Relaxed structures from a DFT study of the gas-phase protolysis Ir(EtCp)(cod) + N2H4 → Ir(NH2NH)(cod) + EtCpH; EtCpH: 1-ethylcyclopentadiene, cod: 1,5-cyclooctadiene

They can include metastable forms and fragments. Learned potentials proposed many of the starting structures.

A free molecule (8 C, 15 H, 1 Ir and 2 N atoms, singlet), relaxed in ωB97X-D3(BJ):
26
pbc="F F F"
Ir 0.562 0.337 -1.03
C -1.347 0.76 -0.256
H -1.825 1.484 -0.927
C -1.285 -0.584 -0.724
H -1.763 -0.803 -1.687
C -1.146 -1.788 0.19
H -2.114 -2.025 0.67
H -0.895 -2.655 -0.443
C -0.042 -1.597 1.249
H 0.385 -2.577 1.513
H -0.463 -1.196 2.184
C 1.07 -0.679 0.746
H 2.044 -1.171 0.618
C 1.096 0.723 0.986
H 2.089 1.193 1.028
C 0.02 1.485 1.739
H 0.207 2.56 1.583
H 0.095 1.313 2.829
C -1.386 1.138 1.222
H -1.831 0.32 1.808
H -2.058 2.001 1.358
N 0.746 0.615 -3.013
H 0.528 -0.136 -3.661
N 2.084 0.439 -2.513
H 2.662 1.253 -2.686
H 2.568 -0.409 -2.784

The products' complex (15 C, 25 H, 1 Ir and 2 N atoms, singlet), relaxed in ωB97X-D3(BJ):
43
pbc="F F F"
Ir -0.131 0.226 -0.504
C 2.82 -3.151 2.845
H 2.962 -4.135 3.319
H 3.073 -3.255 1.777
H 3.543 -2.452 3.293
C 1.388 -2.656 3.022
H 1.133 -2.62 4.098
H 0.682 -3.379 2.576
C 1.107 -1.313 2.414
C 1.933 -0.522 1.704
H 2.988 -0.723 1.501
C 1.199 0.654 1.17
H 1.721 1.602 1.004
C -0.156 0.566 1.632
H -0.751 1.445 1.89
C -0.262 -0.673 2.512
H -0.462 -0.372 3.557
C -1.459 -0.021 -2.126
H -1.541 -1.071 -2.447
C -2.195 0.316 -0.932
H -2.745 -0.506 -0.454
C -2.802 1.683 -0.675
H -3.115 1.709 0.381
H -3.721 1.827 -1.275
C -1.789 2.808 -0.93
H -2.017 3.67 -0.283
H -1.866 3.186 -1.96
C -0.362 2.338 -0.652
H 0.107 2.824 0.21
C 0.53 1.877 -1.663
H 1.598 2.079 -1.511
C 0.119 1.706 -3.119
H 0.909 1.121 -3.619
H 0.093 2.686 -3.632
C -1.222 0.963 -3.274
H -2.061 1.673 -3.345
H -1.226 0.415 -4.229
N 1.025 -1.51 -1.021
H 1.887 -1.701 -0.523
H 1.012 -1.904 -1.952
N -0.098 -1.802 -0.192
H -0.789 -2.236 -0.802
H -1.06 -1.371 2.215
